Relaxed structures from a DFT study of these cases:
- W on In's site with added H near the interface of amorphous Al2O3 on amorphous In3GaZn2O8
- W on In's site near the interface of amorphous Al2O3 on amorphous In3GaZn2O8

They can include metastable forms and reference structures, such as a clean host or a free molecule. Learned potentials proposed many of the starting structures, and made any amorphous part.

A periodic cell (Al52Ga10HIn29O158WZn20, charge +1, net moment 1 μB), relaxed in r2SCAN:
271
Lattice="11 0 0 0 11 0 0 0 26.1985" pbc="T T T"
O 7.546 9.479 0.241
O 0.346 10.068 0.208
In 8.239 3.503 0.406
In 2.55 3.725 0.621
O 5.547 7.146 0.604
Zn 6.923 0.235 0.802
Zn 3.624 0.329 0.782
O 9.263 5.163 0.962
Ga 5.727 5.252 1.017
O 5.981 3.179 1.142
In 3.478 7.44 1.084
In 9.397 9.111 1.081
O 1.329 7.725 1.165
O 3.856 5.193 1.401
In 0.11 6.021 1.414
Zn 0.02 2.492 1.622
O 9.163 2.231 1.745
O 3.276 9.651 1.71
O 3.299 2.035 1.916
Zn 1.346 9.701 1.955
O 1.047 4.015 2.269
O 5.814 0.142 2.402
O 9.41 7.492 2.402
O 0.829 0.831 2.508
O 8.838 10.507 2.594
O 6.549 5.572 2.7
Zn 8.479 5.701 2.661
In 5.332 2.139 2.791
O 3.935 7.227 3.148
Ga 10.336 0.131 3.449
Ga 2.309 1.521 3.438
Zn 4.065 5.164 3.389
In 4.268 9.425 3.549
Zn 8.841 2.705 3.575
O 0.515 6.517 3.621
O 0.233 9.465 3.613
O 7.134 1.943 3.985
O 9.441 4.487 3.978
O 6.181 8.877 3.993
Ga 10.142 7.756 4.111
In 7.232 10.672 4.11
O 4.649 3.499 4.248
Zn 2.263 7.115 4.204
O 3.393 0.265 4.264
In 0.629 4.448 4.332
In 6.403 6.864 4.446
O 10.009 1.445 4.654
O 1.745 2.579 4.846
O 2.63 5.303 4.822
O 8.495 7.113 5.006
O 2.922 8.644 5.204
Zn 1.172 9.478 5.366
O 6.823 4.919 5.577
In 6.253 2.809 5.666
O 8.62 10.159 5.758
O 6.141 0.338 5.878
O 10.741 8.173 5.875
Zn 4.123 0.292 6.048
In 8.901 5.034 5.992
In 3.235 3.808 6.058
O 0.016 4.854 6.326
O 5.4 7.086 6.269
In 9.125 1.036 6.527
Zn 1.153 1.616 6.472
O 4.457 2.138 6.623
O 8.1 2.954 6.761
O 1.321 10.694 6.823
In 8.754 8.385 6.881
Zn 0.292 6.615 7.021
In 3.753 7.998 7.07
Zn 5.997 5.542 7.228
O 10.641 1.797 7.618
O 9.277 6.475 7.641
O 4.246 10.018 7.628
O 2.083 2.979 7.652
O 4.405 4.508 7.81
O 1.578 7.855 7.823
In 6.386 10.636 7.819
Ga 0.872 9.581 8.195
O 7.193 8.781 8.348
O 8.113 0.734 8.414
In 3.957 2.533 8.63
In 7.872 2.916 8.859
O 3.956 7.11 8.946
O 10.134 9.308 8.883
In 0.405 3.127 8.961
O 6.883 4.907 8.951
O 5.405 0.948 9.292
Zn 8.7 5.721 9.3
O 9.557 3.975 9.665
Zn 2.24 7.514 9.731
In 3.801 10.531 9.662
In 4.834 5.387 9.769
O 1.816 9.745 9.825
O 2.767 1.372 9.937
In 9.013 0.031 10.203
O 10.584 1.43 10.434
Ga 10.305 8.219 10.431
In 6.841 8.276 10.367
O 1.591 3.921 10.476
O 4.527 3.404 10.57
O 0.59 6.945 10.624
O 8.742 7.163 10.649
Zn 1.168 0.385 10.784
O 7.791 2.075 10.83
O 4.741 9.14 10.89
Zn 5.869 1.922 10.996
O 5.711 6.648 11.232
O 7.464 10.086 11.183
Ga 2.826 2.825 11.416
O 3.112 6.746 11.509
O 10.316 9.667 11.63
In 9.521 2.836 11.675
In 1.393 5.453 11.944
O 1.993 1.359 12.297
H 6.856 5.066 12.266
W 4.397 7.801 12.3
Zn 9.052 6.171 12.366
O 10.393 4.54 12.493
O 5.388 1.194 12.713
O 7.697 4.795 12.669
Zn 6.317 10.49 12.688
O 2.855 4.123 12.784
O 6.044 8.437 12.96
O 10.047 1.535 13.333
Ga 10.128 9.112 13.38
O 8.89 7.698 13.534
In 2.568 9.61 13.52
Ga 0.868 1.456 13.696
O 0.767 8.398 13.852
O 3.86 7.362 13.97
O 0.941 5.694 14.107
Ga 5.887 2.093 14.206
Al 10.891 4.312 14.221
O 5.664 3.935 14.257
Zn 3.845 4.577 14.289
Al 7.497 4.275 14.405
O 7.698 2.484 14.504
O 1.357 10.963 14.591
O 0.913 2.976 14.713
In 7.224 8.373 14.665
O 6.622 10.422 14.659
O 9.526 9.995 14.907
O 9.358 4.606 15.024
Al 0.774 7.134 15.051
In 9.126 1.111 15.239
O 7.274 5.787 15.424
O 3.099 9.333 15.634
O 5.278 1.539 15.907
O 4.075 5.762 15.927
Al 3.714 7.652 15.93
O 10.249 7.266 15.963
O 5.648 7.693 16.018
Al 8.963 6.039 16.078
O 2.006 6.907 16.234
Al 6.219 0.043 16.256
O 3.019 3.522 16.282
Al 1.892 10.5 16.266
Al 9.821 8.995 16.382
Al 1.248 2.672 16.505
Al 5.766 5.863 16.469
O 10.401 2.107 16.668
Al 2.408 5.192 16.706
O 8.134 8.418 16.67
O 7.868 0.398 16.832
O 2.064 1.148 16.858
Al 4.555 2.851 16.94
O 0.653 4.352 17.023
O 0.361 9.716 16.96
O 5.763 4.165 17.227
O 5.537 9.862 17.38
Al 9.791 3.577 17.457
Al 6.566 8.287 17.538
O 8.895 5.153 17.592
O 8.056 2.881 17.869
O 3.892 7.778 17.892
O 6.626 6.407 18.021
Al 7.265 4.442 18.171
O 2.642 10.269 18.18
Al 7.926 1.225 18.389
O 4.227 2.028 18.441
Al 4.141 9.435 18.375
O 2.569 5.32 18.458
Al 2.556 1.146 18.703
Al 0.88 9.64 18.692
O 1.444 2.6 18.785
Al 2.735 6.98 18.97
Al 1.131 4.396 19.112
O 6.479 0.612 19.195
O 10.223 3.505 19.22
O 1.356 8.02 19.18
O 6.838 8.573 19.277
O 10.173 9.117 19.265
O 9.359 0.891 19.378
O 0.049 5.778 19.448
O 0.838 0.234 19.555
Al 10.915 1.863 19.555
Al 7.22 6.837 19.738
O 7.51 4.762 19.91
Al 10.68 7.463 19.92
Al 5.078 1.57 19.975
Al 9.444 5.068 19.978
O 8.935 6.841 20.048
O 4.541 9.393 20.157
Al 6.383 10.024 20.333
Al 9.485 10.36 20.28
O 3.36 0.908 20.395
O 3.445 6.802 20.565
O 1.843 4.332 20.907
O 5.936 6.424 20.902
O 5.913 2.862 20.961
O 7.981 10.241 21.095
O 0.452 1.921 21.283
Al 6.128 4.661 21.339
Al 4.828 7.793 21.329
O 5.562 0.397 21.406
Al 0.965 0.21 21.486
O 2.082 9.842 21.544
Al 3.791 10.517 21.496
O 0.153 7.45 21.633
O 9.84 4.663 21.651
Al 2.945 5.52 21.658
O 10.426 10.414 21.744
O 6.17 8.823 21.981
Al 1.372 3.118 22.103
O 4.36 4.588 22.206
Al 6.502 1.706 22.305
Al 1.699 8.177 22.405
Al 0.111 5.778 22.55
O 3.618 8.297 22.596
O 8.168 2.29 22.68
Al 7.56 9.593 22.684
O 7.181 4.861 22.834
O 1.888 6.323 22.816
O 2.761 2.421 23.003
Al 8.806 4.082 22.972
O 0.638 4.065 23.343
O 3.966 10.927 23.306
O 1.014 0.429 23.442
Al 10.45 10.014 23.448
Al 4.135 3.412 23.514
O 8.979 8.909 23.489
O 7.025 0.094 23.583
O 5.583 2.405 23.682
O 9.829 5.896 23.801
Al 2.643 0.878 23.902
O 0.737 8.816 23.869
O 4.987 6.435 24.061
Al 6.535 5.762 24.237
Al 4.12 7.899 24.221
Al 8.527 1.501 24.261
Al 9.229 7.384 24.438
Al 5.4 10.793 24.351
O 9.827 0.333 24.578
O 9.321 3.357 24.595
O 7.531 7.116 24.849
O 5.36 9.091 24.822
Al 0.038 3.883 24.969
O 3.994 3.386 25.292
O 2.786 8.029 25.343
Al 0.517 0.625 25.39
O 2.335 0.649 25.58
Al 5.67 2.579 25.584
O 6.568 4.591 25.563
Al 0.997 8.407 25.631
O 7.445 1.78 25.654
O 5.169 0.763 25.818
O 10.244 7.773 25.817
Al 6.524 8.209 25.835
O 0.435 2.359 25.869
O 1.019 4.971 25.956

A periodic cell (Al52Ga10HIn29O158WZn20, charge +4), relaxed in r2SCAN:
271
Lattice="11 0 0 0 11 0 0 0 26.1985" pbc="T T T"
O 7.505 9.479 0.244
O 0.278 10.062 0.214
In 8.241 3.507 0.392
In 2.529 3.767 0.657
O 5.556 7.149 0.658
Zn 6.902 0.223 0.847
Zn 3.551 0.357 0.755
O 9.153 5.195 1.052
Ga 5.716 5.262 1.066
In 3.465 7.455 1.078
In 9.357 9.123 1.067
O 5.963 3.196 1.202
O 1.305 7.736 1.179
O 3.837 5.225 1.426
In 0.017 6.065 1.368
Zn 0.029 2.459 1.603
O 9.17 2.239 1.739
O 3.24 9.694 1.723
O 3.286 2.038 1.939
Zn 1.305 9.708 1.94
O 1.013 3.987 2.289
O 9.337 7.533 2.433
O 5.815 0.08 2.502
O 0.835 0.789 2.515
O 8.767 10.544 2.565
Zn 8.374 5.766 2.725
In 5.306 2.12 2.83
O 6.437 5.629 2.864
O 3.949 7.293 3.149
Ga 10.265 0.165 3.411
Ga 2.295 1.501 3.443
Zn 4.159 5.239 3.402
Zn 8.819 2.777 3.53
In 4.309 9.51 3.499
O 0.476 6.528 3.601
O 0.15 9.48 3.604
O 7.131 1.984 3.983
O 9.354 4.55 4.047
Zn 2.242 7.131 4.099
Ga 10.14 7.78 4.102
In 7.236 10.698 4.177
O 3.518 0.392 4.324
O 4.697 3.55 4.265
In 0.568 4.462 4.299
O 6.067 8.942 4.414
O 10.048 1.544 4.574
In 6.358 6.886 4.675
O 2.607 5.329 4.786
O 1.715 2.536 4.869
O 8.499 7.154 5.08
O 2.84 8.737 5.056
Zn 1.114 9.584 5.288
O 8.806 10.22 5.607
In 6.356 2.88 5.7
In 3.178 3.748 5.892
O 6.793 5.011 5.9
O 10.851 8.161 5.903
O 6.25 0.529 5.986
Zn 4.262 0.51 6.102
In 8.924 5.07 6.085
O 0.049 4.842 6.317
O 5.114 6.891 6.436
In 9.277 1.092 6.451
Zn 1.299 1.586 6.573
O 4.533 2.416 6.705
O 8.249 2.968 6.762
In 3.754 8.284 6.845
In 8.884 8.466 6.819
O 1.492 10.632 6.833
Zn 0.397 6.592 6.981
Zn 5.799 5.454 7.541
O 10.789 1.649 7.72
O 2.164 3.066 7.668
O 9.429 6.546 7.705
O 4.363 10.1 7.702
O 1.859 7.771 7.887
O 7.236 8.87 8.037
In 6.454 10.877 7.957
Ga 1.024 9.539 8.192
O 8.4 0.579 8.338
In 3.998 2.719 8.773
O 4.478 4.803 8.757
O 10.264 9.259 8.819
O 6.019 1.827 8.905
In 7.954 2.751 8.864
In 0.515 3.063 9.061
O 7.174 4.828 9.088
Zn 8.991 5.603 9.298
O 3.159 1.045 9.701
O 9.661 3.839 9.719
Zn 1.936 7.492 9.822
O 1.873 9.598 9.874
In 3.977 10.172 9.859
In 9.478 0.154 10.033
In 6.911 8.489 10.005
O 4.854 7.932 10.145
O 6.079 10.388 10.238
Ga 10.119 8.131 10.34
O 10.95 1.468 10.522
O 1.899 3.774 10.465
In 5.677 4.639 10.487
O 0.261 6.736 10.515
O 8.457 7.207 10.521
Zn 1.566 0.508 10.634
O 8.088 1.664 10.831
Zn 6.111 1.388 10.923
O 4.703 2.923 10.941
O 2.836 6.827 11.38
O 9.846 9.582 11.49
Ga 3.017 2.848 11.709
In 9.403 2.829 11.904
In 1.295 5.275 11.886
W 4.497 7.481 11.925
O 5.45 5.981 12.023
O 3.765 9.504 12.035
O 2.233 1.274 12.328
Zn 8.418 6.251 12.31
O 7.893 4.48 12.426
O 10.813 4.038 12.648
O 5.98 8.394 12.697
O 5.486 1.135 12.752
O 2.967 4.273 12.847
Zn 5.446 10.3 13.003
O 10.064 1.217 13.26
Ga 9.958 9.155 13.308
O 8.721 7.735 13.409
Ga 0.871 1.393 13.559
In 2.413 9.538 13.581
H 2.914 6.72 13.737
O 0.631 8.407 13.669
O 3.584 7.43 13.764
O 0.983 5.777 13.986
Ga 6 2.048 14.22
O 5.754 3.875 14.222
Al 7.587 4.245 14.209
O 7.812 2.436 14.415
Zn 3.908 4.348 14.436
Al 0.099 4.288 14.454
In 7.13 8.317 14.632
O 1.31 10.93 14.58
O 1.021 2.787 14.671
O 6.378 10.257 14.707
O 9.377 4.617 14.87
O 9.423 9.937 14.88
Al 0.682 7.164 14.964
In 9.185 1.06 15.213
O 7.26 5.819 15.254
O 3.119 9.368 15.57
O 5.308 1.521 15.904
O 4.028 5.814 15.855
O 10.16 7.269 15.858
Al 8.948 5.959 15.963
Al 3.675 7.684 15.998
O 5.583 7.683 15.971
O 1.962 7.002 16.125
O 3.079 3.528 16.235
Al 1.87 10.506 16.272
Al 6.166 10.989 16.287
O 0.681 4.469 16.42
Al 5.756 5.846 16.362
Al 9.74 8.975 16.376
Al 1.253 2.681 16.463
Al 2.352 5.234 16.584
O 10.364 2.144 16.653
O 8.057 8.435 16.65
O 7.838 0.371 16.787
O 2.046 1.151 16.852
Al 4.566 2.822 16.935
O 0.31 9.7 16.913
O 5.725 4.178 17.15
O 5.478 9.818 17.405
Al 9.553 3.453 17.482
O 8.806 5.075 17.472
Al 6.521 8.261 17.536
O 7.899 2.829 17.904
O 3.829 7.769 17.887
O 6.585 6.389 17.963
O 2.597 10.238 18.13
Al 7.174 4.458 18.153
Al 7.849 1.155 18.378
O 4.192 2.034 18.44
O 2.435 5.327 18.356
Al 4.093 9.421 18.411
Al 2.509 1.155 18.681
O 1.376 2.686 18.651
Al 0.827 9.633 18.658
Al 2.672 6.957 18.96
O 6.41 0.558 19.185
O 10.136 3.491 19.173
O 1.3 8.007 19.15
O 10.133 9.116 19.244
O 9.315 0.866 19.337
Al 1.169 4.403 19.252
O 6.785 8.538 19.281
O 0.829 0.269 19.478
Al 10.862 1.86 19.498
O 0.023 5.734 19.458
Al 7.181 6.806 19.723
O 7.467 4.771 19.885
Al 10.642 7.449 19.904
Al 5.037 1.56 19.979
Al 9.401 5.045 19.989
O 8.908 6.817 19.993
O 4.489 9.375 20.172
Al 6.336 9.994 20.346
Al 9.426 10.344 20.266
O 3.31 0.902 20.376
O 3.401 6.76 20.542
O 1.876 4.301 20.931
O 5.893 6.408 20.896
O 5.869 2.86 20.966
O 7.935 10.231 21.099
O 0.452 1.94 21.21
Al 4.786 7.78 21.319
Al 0.939 0.22 21.447
O 5.516 0.396 21.41
Al 6.08 4.656 21.364
O 2.045 9.841 21.527
Al 3.755 10.518 21.501
O 0.111 7.444 21.618
O 9.801 4.642 21.654
Al 2.932 5.528 21.708
O 10.399 10.423 21.703
O 6.123 8.815 21.982
Al 1.352 3.09 22.124
Al 6.452 1.71 22.315
O 4.337 4.591 22.258
Al 1.651 8.176 22.399
Al 0.062 5.778 22.557
O 3.57 8.261 22.586
O 8.12 2.285 22.701
Al 7.515 9.582 22.692
O 7.14 4.856 22.85
O 1.833 6.32 22.823
O 2.739 2.41 23.022
Al 8.765 4.071 22.988
O 0.608 4.056 23.338
O 3.934 10.908 23.316
O 0.966 0.45 23.396
Al 10.413 10.018 23.411
O 8.949 8.905 23.48
O 6.993 0.088 23.604
Al 4.104 3.402 23.556
O 5.545 2.386 23.717
O 9.787 5.895 23.798
Al 2.597 0.853 23.889
O 0.698 8.827 23.866
O 4.95 6.437 24.119
Al 4.083 7.906 24.22
Al 8.45 1.451 24.266
Al 6.498 5.754 24.26
Al 9.197 7.383 24.436
Al 5.363 10.8 24.38
O 9.786 0.32 24.561
O 9.292 3.365 24.614
O 5.32 9.092 24.837
O 7.501 7.112 24.853
Al 0.019 3.852 24.963
O 3.96 3.376 25.336
Al 0.461 0.609 25.371
O 2.753 8.04 25.352
O 2.273 0.59 25.556
Al 5.646 2.587 25.629
O 6.535 4.586 25.598
Al 0.965 8.412 25.628
O 7.413 1.774 25.689
O 10.22 7.739 25.833
Al 6.492 8.202 25.834
O 5.146 0.759 25.87
O 0.414 2.336 25.86
O 0.954 4.955 25.982

A periodic cell (Al52Ga10HIn29O158WZn20, charge +4), relaxed in r2SCAN:
271
Lattice="11 0 0 0 11 0 0 0 26.1985" pbc="T T T"
O 0.342 10.144 0.206
In 8.286 3.526 0.303
O 7.518 9.474 0.265
In 2.533 3.786 0.577
O 5.575 7.124 0.592
Zn 6.859 0.214 0.831
Zn 3.547 0.419 0.756
O 9.265 5.19 1.001
Ga 5.741 5.253 1.038
In 3.5 7.466 1.061
In 9.385 9.176 1.097
O 5.994 3.214 1.158
O 1.356 7.804 1.198
O 3.859 5.226 1.406
In 0.092 6.124 1.399
Zn 10.988 2.598 1.547
O 9.135 2.303 1.747
O 3.277 9.728 1.681
O 3.308 2.121 1.909
Zn 1.343 9.786 1.932
O 1.052 4.042 2.31
O 5.805 0.176 2.498
O 0.814 0.911 2.464
O 9.41 7.558 2.452
O 8.811 10.588 2.583
Zn 8.459 5.77 2.654
In 5.338 2.199 2.797
O 6.532 5.627 2.785
O 3.952 7.304 3.135
Ga 10.312 0.244 3.395
Ga 2.251 1.664 3.386
Zn 4.092 5.248 3.38
Zn 8.825 2.815 3.542
In 4.313 9.531 3.472
O 0.209 9.563 3.63
O 0.529 6.59 3.66
O 6.182 8.915 4.038
O 7.145 1.988 4.07
O 9.412 4.583 4.054
Ga 10.189 7.851 4.137
In 7.252 10.704 4.143
O 3.301 0.351 4.215
O 4.704 3.606 4.234
Zn 2.287 7.193 4.157
In 0.629 4.511 4.329
In 6.438 6.952 4.535
O 10.073 1.591 4.593
O 1.786 2.651 4.893
O 2.662 5.399 4.857
O 8.569 7.249 5.098
O 2.941 8.765 5.124
Zn 1.217 9.655 5.294
In 6.334 3.107 5.607
O 6.858 5.151 5.748
O 8.735 10.274 5.67
Zn 4.241 0.739 5.776
O 6.048 0.209 5.905
O 10.898 8.259 5.962
In 3.178 3.943 6.14
In 8.98 5.162 6.062
In 9.194 1.18 6.433
O 0.106 4.904 6.367
O 5.349 7.19 6.414
Zn 1.263 1.597 6.488
O 4.582 2.439 6.623
O 8.149 3.059 6.771
In 8.894 8.527 6.878
O 1.58 10.676 6.872
Zn 0.413 6.671 7.032
In 3.789 8.325 6.955
Zn 5.885 5.632 7.376
O 10.753 1.684 7.645
O 2.154 2.926 7.704
O 9.404 6.574 7.721
In 6.389 10.788 7.894
O 1.883 7.825 7.963
O 4.259 4.789 8.122
O 4.408 9.945 8.085
Ga 1.032 9.582 8.201
O 8.286 0.675 8.298
O 7.387 8.965 8.3
In 4.008 2.637 8.703
O 10.269 9.293 8.824
O 5.894 1.662 8.92
In 7.749 2.791 8.858
In 0.411 3.087 9.012
O 6.912 4.893 9.006
Zn 8.767 5.618 9.253
O 9.495 3.855 9.648
Zn 1.984 7.628 9.93
O 1.832 9.71 9.921
In 9.331 0.117 9.977
O 3.174 1.207 10.055
In 5.099 5.208 10.075
In 3.943 10.258 10.08
O 5.033 7.368 10.219
In 6.806 8.423 10.198
Ga 10.093 8.117 10.326
O 1.831 3.784 10.393
O 10.802 1.472 10.466
O 8.473 7.151 10.549
O 0.327 6.821 10.57
Zn 1.405 0.515 10.699
O 4.678 3.284 10.717
O 6.012 10.325 10.651
O 7.977 1.669 10.82
Zn 6.005 1.588 10.928
O 2.888 6.788 11.388
Ga 3.012 2.727 11.529
O 9.789 9.574 11.492
In 9.367 2.828 11.784
In 1.367 5.28 11.852
O 3.773 9.373 12.074
O 5.279 5.707 12.277
Zn 8.406 6.201 12.291
W 4.465 7.287 12.305
O 2.112 1.241 12.381
O 10.78 4.075 12.478
O 7.962 4.426 12.562
O 6.103 8.258 12.569
O 5.277 1.228 12.687
Zn 5.601 10.307 12.71
O 2.903 4.069 12.805
H 5.509 4.25 13.189
O 10.024 1.407 13.349
Ga 9.965 9.077 13.294
O 8.735 7.662 13.451
In 2.405 9.627 13.577
Ga 0.842 1.453 13.669
O 0.672 8.383 13.654
O 3.755 7.41 13.932
O 0.966 5.676 14.019
O 5.618 3.873 14.091
Ga 5.917 1.982 14.183
Al 10.996 4.238 14.21
Al 7.712 4.192 14.301
O 7.675 2.418 14.541
Zn 3.571 4.339 14.495
In 7.111 8.356 14.579
O 6.334 10.307 14.573
O 1.246 10.943 14.628
O 0.972 2.898 14.773
O 9.422 9.925 14.844
Al 0.737 7.117 14.928
O 9.438 4.559 14.97
In 9.156 1.061 15.262
O 7.268 5.687 15.291
O 3.044 9.31 15.562
O 10.206 7.246 15.822
O 5.231 1.512 15.863
O 4.022 5.734 15.894
Al 3.658 7.609 15.938
O 5.606 7.631 15.929
Al 8.948 5.991 15.997
O 1.939 6.903 16.161
Al 6.126 10.975 16.217
O 3.012 3.512 16.292
Al 9.759 8.94 16.327
Al 1.844 10.468 16.302
Al 5.752 5.796 16.375
Al 1.214 2.622 16.58
O 8.075 8.352 16.587
O 10.38 2.065 16.701
Al 2.313 5.198 16.724
O 7.789 0.338 16.758
O 2.073 1.111 16.859
O 0.29 9.672 16.936
Al 4.533 2.795 16.959
O 0.622 4.338 16.991
O 5.758 4.101 17.121
O 5.477 9.789 17.336
Al 9.754 3.548 17.468
O 8.85 5.109 17.504
Al 6.528 8.223 17.494
O 8.026 2.822 17.847
O 6.584 6.352 17.945
O 3.84 7.74 17.852
Al 7.242 4.396 18.12
O 2.596 10.192 18.137
Al 7.878 1.157 18.349
O 4.194 1.977 18.443
Al 4.111 9.388 18.385
O 2.517 5.31 18.456
Al 2.513 1.087 18.717
O 1.402 2.578 18.723
Al 0.82 9.589 18.684
Al 2.711 6.959 18.985
Al 1.105 4.37 19.149
O 6.438 0.537 19.173
O 10.178 3.478 19.234
O 1.315 7.975 19.171
O 6.809 8.518 19.229
O 9.321 0.836 19.338
O 10.139 9.079 19.278
O 0.824 0.212 19.514
Al 10.868 1.824 19.527
O 0.008 5.731 19.489
Al 7.19 6.783 19.694
O 7.483 4.718 19.864
Al 10.643 7.426 19.939
Al 5.042 1.492 19.968
Al 9.405 5.033 20.038
O 8.896 6.802 20.041
O 4.521 9.337 20.146
Al 6.362 9.953 20.33
Al 9.446 10.326 20.282
O 3.337 0.823 20.384
O 3.44 6.77 20.559
O 5.877 2.812 20.932
O 1.846 4.292 20.886
O 5.912 6.37 20.86
O 7.95 10.197 21.101
O 0.439 1.907 21.244
Al 6.08 4.621 21.312
Al 4.823 7.737 21.331
O 5.535 0.333 21.415
Al 0.939 0.196 21.468
O 2.03 9.811 21.534
Al 3.758 10.423 21.528
Al 2.94 5.485 21.647
O 0.125 7.422 21.648
O 9.758 4.674 21.739
O 10.398 10.411 21.735
O 6.175 8.753 21.958
Al 1.368 3.085 22.094
O 4.35 4.551 22.195
Al 6.427 1.674 22.266
Al 1.676 8.163 22.406
Al 0.141 5.77 22.576
O 3.623 8.342 22.568
O 8.116 2.151 22.68
Al 7.559 9.506 22.682
O 7.14 4.782 22.805
O 1.923 6.335 22.794
Al 8.692 3.877 22.907
O 2.763 2.386 22.966
O 0.692 4.08 23.314
O 3.932 10.9 23.339
O 0.974 0.429 23.429
Al 10.461 10.014 23.446
Al 4.121 3.378 23.505
O 8.999 8.877 23.496
O 7.017 10.998 23.633
O 5.561 2.347 23.681
Al 2.604 0.873 23.891
O 0.736 8.813 23.881
O 10.138 5.953 24.019
O 5.021 6.461 23.989
Al 8.345 1.246 24.238
Al 6.546 5.738 24.206
Al 4.119 7.901 24.195
Al 5.362 10.774 24.386
Al 9.301 7.383 24.488
O 9.788 0.307 24.579
O 9.263 3.508 24.555
O 7.579 7.075 24.829
O 5.363 9.069 24.826
Al 10.95 4.139 24.899
O 3.997 3.4 25.282
O 2.795 8.043 25.337
Al 0.45 0.738 25.374
O 2.272 0.779 25.576
Al 5.667 2.6 25.593
O 6.55 4.579 25.55
Al 1.009 8.462 25.646
O 7.423 1.764 25.662
O 0.336 2.493 25.811
Al 6.549 8.178 25.808
O 5.154 0.762 25.855
O 10.249 7.833 25.903
O 1.033 5.059 25.99
